Relaxed point defects in Ta10Mg21N30 (Cm)

Each is one defect in a periodic cell, named by the atoms that it adds and removes. Nearby atoms may have rearranged, and its site needn't be the most stable one. Unless it was free, the lattice is the bulk crystal's, which may come from another functional.

One interstitial H atom (HMg21N30Ta10), relaxed in PBEsol with the lattice free:
62
Lattice="0.0038 -9.2924 0.0062 10.4392 13.94 -8.5231 -12.8129 -13.9447 17.0286" pbc="T T T"
Ta 8.347 3.072 -6.768
Mg 8.431 9.299 -6.747
Ta 6.23 1.572 -5.077
Mg 6.284 4.636 -5.103
Ta 6.322 7.744 -5.031
Ta 4.245 -3.184 -3.407
Ta 4.186 3.118 -3.342
N 5.667 1.598 -3.082
N 5.667 7.698 -3.082
N 5.613 4.641 -2.938
Ta 2.124 1.562 -1.689
Mg 2.092 -4.642 -1.641
N 3.579 -3.074 -1.307
N 3.553 -0.002 -1.297
N 3.575 3.025 -1.337
H 4.185 6.313 -0.48
Ta 0.03 -6.164 0.004
N 1.495 -1.629 0.322
N 1.451 1.607 0.321
N 1.403 -4.657 0.467
Mg 2.989 3.108 0.882
Mg 2.874 -3.142 1.035
Mg 1.246 -0.015 1.405
N -0.621 -9.294 2.141
N -0.634 -6.231 2.059
N -0.622 -3.056 2.061
Mg 0.876 -4.67 2.583
Mg 0.759 1.802 2.829
Mg 0.77 -1.802 2.868
N -2.699 -7.679 3.748
N -2.69 -10.911 3.752
N -2.777 -4.656 3.861
Mg -1.202 -9.268 4.257
Mg -1.215 -6.137 4.344
Mg -1.22 -3.164 4.347
N 0.398 -4.646 4.743
N 0.303 1.616 4.822
N 0.329 -1.646 4.858
Mg -3.263 -10.847 5.905
Mg -3.255 -7.748 5.926
Mg -3.243 -4.624 5.971
N -1.715 -0.01 6.341
N -1.757 -6.252 6.511
N -1.747 -3.041 6.507
Mg -5.222 -6.061 7.528
Mg -5.305 -12.405 7.621
Mg -5.382 -9.436 7.691
N -3.756 -4.633 8.096
N -3.865 -10.934 8.176
Mg -2.678 -9.27 8.167
N -3.908 -7.647 8.162
Ta -2.386 -3.09 8.497
Mg -6.934 -13.966 9.281
N -5.853 -9.307 9.816
N -5.879 -12.327 9.904
N -5.907 -6.302 9.895
Ta -4.479 -7.717 10.18
N -7.942 -13.954 11.465
N -8.022 -10.898 11.624
N -8.034 -17.022 11.651
Mg -8.64 -13.951 13.622
Ta -10.766 -15.413 15.314
